Relaxed point defects in GaY5Se4 (I4/m)

Each is one defect in a periodic cell, named by the atoms that it adds and removes. Nearby atoms may have rearranged, and its site needn't be the most stable one. Unless it was free, the lattice is the bulk crystal's, which may come from another functional.

One Y vacancy (Ga5Se20Y24), relaxed in r2SCAN:
49
Lattice="-4.598 -4.598 -8.6753 0 9.196 -5.7836 9.196 -9.196 0" pbc="T T T"
Se 3.708 -7.375 -11.579
Y 4.62 -4.598 -11.564
Se 1.81 -3.702 -11.57
Y -0.896 -2.674 -11.562
Y 2.687 -0.891 -11.568
Ga 0.002 0.001 -11.566
Se -1.805 3.7 -11.574
Y -2.671 0.928 -11.529
Se 2.78 -10.096 -8.675
Y -0.003 -9.191 -8.675
Y 3.725 -7.287 -8.681
Se 0.899 -6.416 -8.667
Y -1.921 -5.485 -8.668
Ga 4.642 -4.612 -8.676
Y 1.959 -3.72 -8.675
Se -0.864 -2.789 -8.665
Y -3.705 -1.923 -8.678
Y 5.505 -1.929 -8.676
Se 2.787 -0.891 -8.675
Y -0.013 0.03 -8.676
Se -2.795 0.86 -8.675
Y 3.701 1.922 -8.679
Se 0.926 2.771 -8.674
Se -0.9 6.414 -8.676
Se 5.499 -10.998 -5.783
Y 6.523 -8.27 -5.822
Se 3.699 -7.377 -5.789
Y 0.872 -6.499 -5.76
Se 7.383 -5.497 -5.781
Y 4.615 -4.602 -5.785
Se 1.815 -3.702 -5.78
Y 8.295 -2.711 -5.822
Se 5.494 -1.814 -5.782
Y 2.676 -0.892 -5.783
Ga -0.001 -0.006 -5.787
Ga 9.191 -0.008 -5.785
Y 6.517 0.888 -5.781
Se 3.697 1.818 -5.784
Y 0.859 2.69 -5.806
Se 1.812 5.493 -5.774
Y -0.901 -2.705 -5.745
Se 6.413 -8.293 -2.902
Y 7.279 -5.477 -2.901
Ga 4.589 -4.586 -2.887
Y 1.88 -3.721 -2.891
Y 5.497 -1.913 -2.887
Se 2.789 -0.898 -2.892
Y -0.009 -0.01 -2.893
Se 0.897 2.796 -2.899
